Relaxed surfaces of La4ClPSi2O8 (P21/m)

Miller indices refer to the conventional cell with roughly a = 7.3 Å, b = 11.2 Å, c = 6.3 Å, beta = 91.4°. A slab's termination, or an adsorbate's site, needn't be the most stable one. Unless it was free, the lattice is the bulk crystal's, which may come from another functional.

A (100) slab (4 Cl, 16 La, 32 O, 4 P and 8 Si atoms), relaxed in r2SCAN with the first 26 atoms held:
64
Lattice="6.3272 0 0 0 11.1913 0 0 0 29.6123" pbc="T T F"
P 2.76 8.393 12.106
La 3.749 5.671 12.901
O 5.981 6.876 12.919
O 5.981 9.911 12.919
La 3.749 11.116 12.901
Si 0.618 0.045 13.038
Si 0.618 5.551 13.038
O 5.937 1.323 13.191
O 5.937 4.273 13.191
Cl 2.631 2.798 13.788
O 1.648 5.873 14.266
O 1.648 10.914 14.266
La 0.853 8.393 14.462
La 5.204 2.798 15.15
O 4.409 0.278 15.346
O 4.409 5.318 15.346
Cl 3.426 8.393 15.824
O 0.119 6.918 16.421
O 0.119 9.869 16.421
Si 5.438 5.64 16.574
Si 5.438 11.147 16.574
La 2.307 0.075 16.712
O 0.075 1.28 16.693
O 0.075 4.315 16.693
La 2.307 5.52 16.712
P 3.296 2.798 17.506
O 4.393 0.397 8.113
La 4.918 2.798 8.087
O 4.393 5.199 8.113
Cl 3.445 8.393 8.467
O 0.202 6.811 9.157
O 0.202 9.976 9.157
Si 5.475 0.009 9.269
Si 5.475 5.586 9.269
O 0.098 1.352 9.379
O 0.098 4.244 9.379
La 2.354 5.801 9.488
La 2.354 10.986 9.488
P 3.246 2.798 10.173
O 4.567 5.983 10.586
O 4.567 10.804 10.586
La 5.56 8.393 10.829
La 0.604 2.798 11.328
O 1.545 0.398 11.743
O 1.545 5.197 11.743
O 4.512 5.994 17.869
O 4.512 10.793 17.869
La 5.452 8.393 18.284
La 0.497 2.798 18.784
O 1.49 0.387 19.026
O 1.49 5.208 19.026
P 2.811 8.393 19.44
La 3.702 0.206 20.124
La 3.702 5.39 20.124
O 5.958 6.948 20.233
O 5.958 9.839 20.233
Si 0.582 5.605 20.343
Si 0.582 11.182 20.343
O 5.855 1.216 20.456
O 5.855 4.38 20.456
Cl 2.612 2.798 21.145
O 1.663 5.993 21.499
La 1.139 8.393 21.526
O 1.663 10.794 21.499

A (100) slab (4 Cl, 16 La, 32 O, 4 P and 8 Si atoms), relaxed in r2SCAN with the first 34 atoms held:
64
Lattice="6.3272 0 0 0 11.1913 0 0 0 32.336" pbc="T T F"
La 5.542 8.393 12.3
La 0.604 2.798 12.707
O 1.538 0.405 13.103
O 1.538 5.191 13.103
P 2.76 8.393 13.468
La 3.749 5.671 14.263
O 5.981 6.876 14.281
O 5.981 9.911 14.281
La 3.749 11.116 14.263
Si 0.618 0.045 14.4
Si 0.618 5.551 14.4
O 5.937 1.323 14.553
O 5.937 4.273 14.553
Cl 2.631 2.798 15.15
O 1.648 5.873 15.628
O 1.648 10.914 15.628
La 0.853 8.393 15.824
La 5.204 2.798 16.512
O 4.409 0.278 16.708
O 4.409 5.318 16.708
Cl 3.426 8.393 17.186
O 0.119 6.918 17.783
O 0.119 9.869 17.783
Si 5.438 5.64 17.936
Si 5.438 11.147 17.936
La 2.307 0.075 18.073
O 0.075 1.28 18.055
O 0.075 4.315 18.055
La 2.307 5.52 18.073
P 3.296 2.798 18.868
O 4.518 6.001 19.233
O 4.518 10.786 19.233
La 5.452 8.393 19.629
La 0.514 2.798 20.037
Cl 2.051 2.798 8.396
La 4.888 2.798 9.348
O 4.38 0.369 9.486
O 4.38 5.227 9.486
O 0.209 6.793 10.55
O 0.209 9.993 10.55
Si 5.449 5.601 10.663
Si 5.449 11.186 10.663
La 2.294 0.136 10.767
O 0.046 1.354 10.797
O 0.046 4.241 10.797
La 2.294 5.459 10.767
P 3.397 2.798 11.744
O 4.481 6.05 11.915
O 4.481 10.737 11.915
O 1.576 0.454 20.421
O 1.576 5.141 20.421
P 2.659 8.393 20.592
O 6.011 6.95 21.539
O 6.011 9.837 21.539
La 3.763 5.732 21.569
La 3.763 11.055 21.569
Si 0.608 0.005 21.673
Si 0.608 5.59 21.673
O 5.847 1.198 21.786
O 5.847 4.398 21.786
O 1.677 5.964 22.85
O 1.677 10.823 22.85
La 1.169 8.393 22.988
Cl 4.006 8.393 23.94

A (001) slab (4 Cl, 16 La, 32 O, 4 P and 8 Si atoms), relaxed in r2SCAN with the first 24 atoms held:
64
Lattice="7.3305 0 0 0 11.1913 0 0 0 29.1139" pbc="T T F"
Si 1.81 5.64 12.125
La 0.117 8.393 12.091
Si 1.81 11.147 12.125
La 3.231 2.798 12.377
O 0.502 6.001 13.029
O 0.502 10.786 13.029
O 3.026 0.278 13.17
O 3.026 5.318 13.17
La 5.463 5.671 13.859
La 5.463 11.116 13.859
Cl 2.535 8.393 14.147
P 0.852 2.798 14.256
P 6.245 8.393 14.858
Cl 4.562 2.798 14.967
La 1.634 0.075 15.255
La 1.634 5.52 15.255
O 4.071 5.873 15.944
O 4.071 10.914 15.944
O 6.595 0.405 16.084
O 6.595 5.191 16.084
La 3.865 8.393 16.737
Si 5.287 0.045 16.989
La 6.98 2.798 17.023
Si 5.287 5.551 16.989
Cl 1.954 8.393 8.106
P 1.456 2.798 8.205
La 1.779 0.196 8.942
La 1.779 5.4 8.942
O 4.121 6.01 9.575
O 4.121 10.777 9.575
O 6.791 0.339 9.74
O 6.791 5.257 9.74
Si 5.399 0.001 10.502
Si 5.399 5.595 10.502
La 3.798 8.393 10.465
La 7.079 2.798 10.646
O 1.72 1.273 11.176
O 1.72 4.322 11.176
O 1.96 6.941 11.153
O 1.96 9.846 11.153
O 5.163 1.284 11.526
O 5.163 4.312 11.526
O 5.542 6.94 11.492
O 5.542 9.847 11.492
O 1.555 1.345 17.622
O 1.555 4.251 17.622
O 1.934 6.879 17.588
O 1.934 9.908 17.588
O 5.377 6.869 17.938
O 5.377 9.918 17.938
O 5.136 1.346 17.961
O 5.136 4.25 17.961
La 0.017 8.393 18.468
Si 1.698 -0.001 18.612
La 3.299 2.798 18.649
Si 1.698 5.596 18.612
O 0.306 5.934 19.374
O 0.306 10.853 19.374
O 2.975 0.415 19.539
O 2.975 5.181 19.539
La 5.318 5.792 20.172
La 5.318 10.995 20.172
P 5.64 8.393 20.909
Cl 5.142 2.798 21.008

A (110) slab (4 Cl, 16 La, 32 O, 4 P and 8 Si atoms), relaxed in r2SCAN:
64
Lattice="6.3272 0 0 -0.0902 13.378 0 0 0 27.3433" pbc="T T F"
O 1.802 4.856 7.926
O 4.628 10.662 8.257
O 0.473 12.511 8.281
Cl 2.385 8.367 8.507
O 5.808 6.208 8.644
Si 0.651 5.136 9.003
Si 5.691 11.597 9.049
La 6.239 1.33 9.06
La 3.68 4.785 9.219
La 5.215 8.47 9.343
La 2.554 11.4 9.291
O 6.094 3.78 9.489
P 2.835 1.957 9.713
O 0.269 10.504 9.893
O 4.79 12.673 9.897
O 1.57 5.44 10.384
O 4.332 6.596 10.942
O 6.065 1.367 11.424
O 1.473 12.668 11.389
O 0.087 8.086 11.481
P 3.535 9.97 11.645
La 0.833 3.539 11.822
La 3.795 0.301 12.013
Si 5.419 6.949 12.11
La 2.28 7.097 12.228
Si 0.687 0.325 12.291
La 0.448 10.475 12.331
Cl 3.509 4.155 12.74
O 0.078 5.762 12.657
O 1.719 1.295 13.084
O 5.887 12.762 13.126
O 4.545 7.337 13.428
O 1.421 8.728 13.916
O 0.079 3.302 14.217
O 4.338 1.391 14.259
Cl 2.457 11.909 14.603
O 5.888 10.302 14.687
La 5.518 5.589 15.012
Si 5.369 2.362 15.052
La 3.686 8.967 15.115
Si 0.548 9.116 15.234
La 2.262 2.385 15.331
La 5.133 12.526 15.521
P 2.432 6.094 15.698
O -0.008 1.319 15.92
O 5.88 7.978 15.863
O 4.493 3.397 15.954
O 1.634 9.468 16.402
O 4.396 10.625 16.959
O 1.176 3.391 17.447
O 5.697 5.56 17.451
P 3.221 0.729 17.63
O 6.199 12.285 17.854
La 0.751 7.594 18
La 3.412 4.665 18.052
La 2.286 11.28 18.125
La 6.145 1.356 18.283
Si 0.275 4.468 18.295
Si 5.316 10.928 18.34
O 0.158 9.857 18.699
Cl 3.582 7.697 18.836
O 5.494 3.553 19.062
O 1.339 5.402 19.086
O 4.164 11.208 19.417

A (101) slab (6 Cl, 24 La, 48 O, 6 P and 12 Si atoms), relaxed in r2SCAN with the first 32 atoms held:
96
Lattice="9.7422 0 0 0 11.1913 0 0 0 28.6081" pbc="T T F"
La 2.612 5.671 12.636
La 5.27 8.393 12.581
La 2.612 11.116 12.636
O 7.08 1.28 12.902
Cl 1.207 2.798 12.894
O 7.08 4.315 12.902
O 7.314 6.918 13.049
O 7.314 9.869 13.049
O 0.2 5.873 13.318
O 0.2 10.914 13.318
O 4.953 6.001 13.544
O 4.953 10.786 13.544
Si 6.535 5.64 13.706
Si 6.535 11.147 13.706
La 9.271 8.393 13.787
P 2.559 8.393 13.904
P 4.422 2.798 14.704
La 7.452 2.798 14.821
Si 0.446 0.045 14.902
Si 0.446 5.551 14.902
O 2.028 0.405 15.064
O 2.028 5.191 15.064
O 6.781 0.278 15.29
O 6.781 5.318 15.29
O 9.409 1.323 15.559
O 9.409 4.273 15.559
O 9.643 6.876 15.706
Cl 5.774 8.393 15.714
O 9.643 9.911 15.706
La 4.369 0.075 15.972
La 1.711 2.798 16.028
La 4.369 5.52 15.972
Cl 6.283 2.798 6.678
P 6.722 8.393 7.545
La 6.889 0.208 7.969
La 6.889 5.388 7.969
La 9.545 8.393 8.072
O 1.552 1.224 8.195
O 1.552 4.372 8.195
O 4.653 5.9 8.54
O 1.778 7.061 8.464
O 1.778 9.725 8.464
O 4.653 10.887 8.54
La 3.811 8.393 8.734
O 9.164 6.046 8.758
O 9.164 10.741 8.758
Si 1.063 5.684 8.937
Si 1.063 11.103 8.937
La 1.871 2.798 9.738
P 8.348 2.798 9.902
Si 4.727 5.629 10.131
Si 4.727 11.158 10.131
O 6.332 0.26 10.349
O 6.332 5.336 10.349
O 1.21 0.198 10.575
O 1.21 5.398 10.575
O 3.951 1.257 10.774
O 3.951 4.339 10.774
O 4.177 6.976 10.879
Cl 9.298 8.393 10.932
O 4.177 9.811 10.879
La 8.638 0.237 11.265
La 8.638 5.359 11.265
La 5.8 2.798 11.395
La 1.181 8.393 17.213
La 8.085 5.833 17.343
La 8.085 10.954 17.343
O 2.804 1.38 17.729
Cl 7.425 2.798 17.676
O 2.804 4.215 17.729
O 3.03 6.853 17.834
O 3.03 9.934 17.834
O 5.771 5.793 18.033
O 5.771 10.994 18.033
O 0.649 5.856 18.259
O 0.649 10.931 18.259
Si 2.254 0.033 18.477
Si 2.254 5.562 18.477
P 8.375 8.393 18.706
La 5.11 8.393 18.87
Si 5.918 0.088 19.671
Si 5.918 5.508 19.671
O 7.559 0.45 19.85
La 3.17 2.798 19.874
O 7.559 5.146 19.85
O 2.328 0.304 20.068
O 5.203 1.466 20.144
O 5.203 4.13 20.144
O 2.328 5.292 20.068
O 5.429 6.82 20.413
O 5.429 9.967 20.413
La 7.178 2.798 20.537
La 0.091 5.804 20.639
La 0.091 10.983 20.639
P 0.258 2.798 21.063
Cl 0.698 8.393 21.93

A (100) slab (6 Cl, 24 La, 48 O, 6 P and 12 Si atoms), relaxed in r2SCAN with the first 38 atoms held:
96
Lattice="6.3272 0 0 0 11.1913 0 0 0 39.666" pbc="T T F"
O 1.648 5.873 15.628
O 1.648 10.914 15.628
La 0.853 8.393 15.824
La 5.204 2.798 16.512
O 4.409 0.278 16.708
O 4.409 5.318 16.708
Cl 3.426 8.393 17.186
O 0.119 6.918 17.783
O 0.119 9.869 17.783
Si 5.438 5.64 17.936
Si 5.438 11.147 17.936
La 2.307 0.075 18.073
O 0.075 1.28 18.055
O 0.075 4.315 18.055
La 2.307 5.52 18.073
P 3.296 2.798 18.868
O 4.518 6.001 19.233
O 4.518 10.786 19.233
La 5.452 8.393 19.629
La 0.514 2.798 20.037
O 1.448 0.405 20.433
O 1.448 5.191 20.433
P 2.67 8.393 20.798
La 3.659 5.671 21.593
O 5.891 6.876 21.611
O 5.891 9.911 21.611
La 3.659 11.116 21.593
Si 0.528 0.045 21.73
Si 0.528 5.551 21.73
O 5.847 1.323 21.883
O 5.847 4.273 21.883
Cl 2.54 2.798 22.48
O 1.558 5.873 22.958
O 1.558 10.914 22.958
La 0.762 8.393 23.154
La 5.114 2.798 23.842
O 4.318 0.278 24.038
O 4.318 5.318 24.038
Cl 2.108 2.798 8.441
La 4.939 2.798 9.365
O 4.429 0.381 9.492
O 4.429 5.215 9.492
O 0.288 6.771 10.496
O 0.288 10.016 10.496
Si 5.51 0.002 10.655
Si 5.51 5.593 10.655
La 2.357 0.16 10.791
O 0.096 1.367 10.798
O 0.096 4.229 10.798
La 2.357 5.435 10.791
P 3.455 2.798 11.817
O 4.578 6.06 11.918
O 4.578 10.727 11.918
La 5.841 8.393 12.224
La 0.517 2.798 12.759
O 1.522 0.412 13.111
O 1.522 5.184 13.111
P 2.672 8.393 13.277
La 3.748 5.697 14.241
La 3.748 11.089 14.241
O 5.984 6.89 14.288
O 5.984 9.897 14.288
Si 0.611 0.038 14.41
Si 0.611 5.558 14.41
O 5.917 1.303 14.57
O 5.917 4.293 14.57
Cl 2.574 2.798 15.236
Cl 3.392 8.393 24.43
O 0.05 6.898 25.096
O 0.05 9.889 25.096
Si 5.355 5.633 25.256
Si 5.355 11.153 25.256
La 2.218 0.102 25.425
O 6.309 1.295 25.378
O 6.309 4.301 25.378
La 2.218 5.494 25.425
P 3.294 2.798 26.389
O 4.445 6.008 26.555
O 4.445 10.779 26.555
La 5.449 8.393 26.907
La 0.125 2.798 27.442
O 1.388 0.464 27.748
O 1.388 5.131 27.748
P 2.512 8.393 27.849
La 3.609 5.756 28.875
O 5.87 6.963 28.868
O 5.87 9.824 28.868
La 3.609 11.031 28.875
Si 0.456 5.598 29.011
Si 0.456 11.189 29.011
O 5.678 1.175 29.17
O 5.678 4.421 29.17
O 1.537 5.977 30.174
O 1.537 10.81 30.174
La 1.027 8.393 30.301
Cl 3.858 8.393 31.225
